Relaxed surfaces of Y3Sr2N2O3 (I4/mmm)

Miller indices refer to the conventional cell with roughly a = 3.5 Å, c = 25.1 Å. A slab's termination, or an adsorbate's site, needn't be the most stable one. Unless it was free, the lattice is the bulk crystal's, which may come from another functional.

A (001) slab with Sr2O2 beyond the crystal's formula (2 N, 5 O, 4 Sr and 3 Y atoms), relaxed in r2SCAN+rVV10:
14
Lattice="3.4942 0 0 0 3.4942 0 0 0 30.6983" pbc="T T F"
Sr 1.747 1.747 7.288
O 0 0 7.77
Sr 0 0 10.232
O 1.747 1.747 10.626
Y 1.747 1.747 12.849
N 0 0 13.043
Y 0 0 15.349
O 1.747 1.747 15.349
N 0 0 17.656
Y 1.747 1.747 17.849
O 1.747 1.747 20.073
Sr 0 0 20.467
O 0 0 22.929
Sr 1.747 1.747 23.41

A (001) slab (2 N, 3 O, 2 Sr and 3 Y atoms), relaxed in r2SCAN+rVV10:
10
Lattice="3.4942 0 0 0 3.4942 0 0 0 25.2701" pbc="T T F"
Sr 0 0 7.51
O 1.747 1.747 7.95
Y 1.747 1.747 10.151
N 0 0 10.318
Y 0 0 12.635
O 1.747 1.747 12.635
N 0 0 14.952
Y 1.747 1.747 15.119
O 1.747 1.747 17.32
Sr 0 0 17.76
